Relaxed structures: Mn2Cr3AlSe8

In Mn2Cr3AlSe8, a fraction x of the Mn atoms was replaced by Zn. Every composition used one cell of 14 atoms with 2 of these sites, and the atoms and the lattice relaxed.

Mn2Cr3AlSe8 (R-3m), spin-polarized, relaxed in PBEsol (GPAW):
{"group": "R-3m", "cell": {"a": 7.455, "c": 18.163}, "sites": [["Al", "3a", 0, 0, 0], ["Cr", "9d", 0, 0.5, 0.5], ["Mn", "6c", 0, 0, 0.3756], ["Se", "6c", 0, 0, 0.2399], ["Se", "18h", 0.0262, 0.5131, 0.7542]]}

MnZnCr3AlSe8 (R3m), spin-polarized, relaxed in PBEsol (GPAW):
{"group": "R3m", "cell": {"a": 7.42, "c": 18.118}, "sites": [["Al", "3a", 0, 0, 0.0002], ["Cr", "9b", 0.1669, 0.3338, 0.8333], ["Mn", "3a", 0, 0, 0.6247], ["Se", "3a", 0, 0, 0.2402], ["Se", "3a", 0, 0, 0.7602], ["Se", "9b", 0.0251, 0.5126, 0.754], ["Se", "9b", 0.1794, 0.3589, 0.579], ["Zn", "3a", 0, 0, 0.3757]]}

Zn2Cr3AlSe8 (R-3m), spin-polarized, relaxed in PBEsol (GPAW):
{"group": "R-3m", "cell": {"a": 7.389, "c": 18.077}, "sites": [["Al", "3a", 0, 0, 0], ["Cr", "9d", 0, 0.5, 0.5], ["Se", "6c", 0, 0, 0.2402], ["Se", "18h", 0.025, 0.5125, 0.7543], ["Zn", "6c", 0, 0, 0.3758]]}
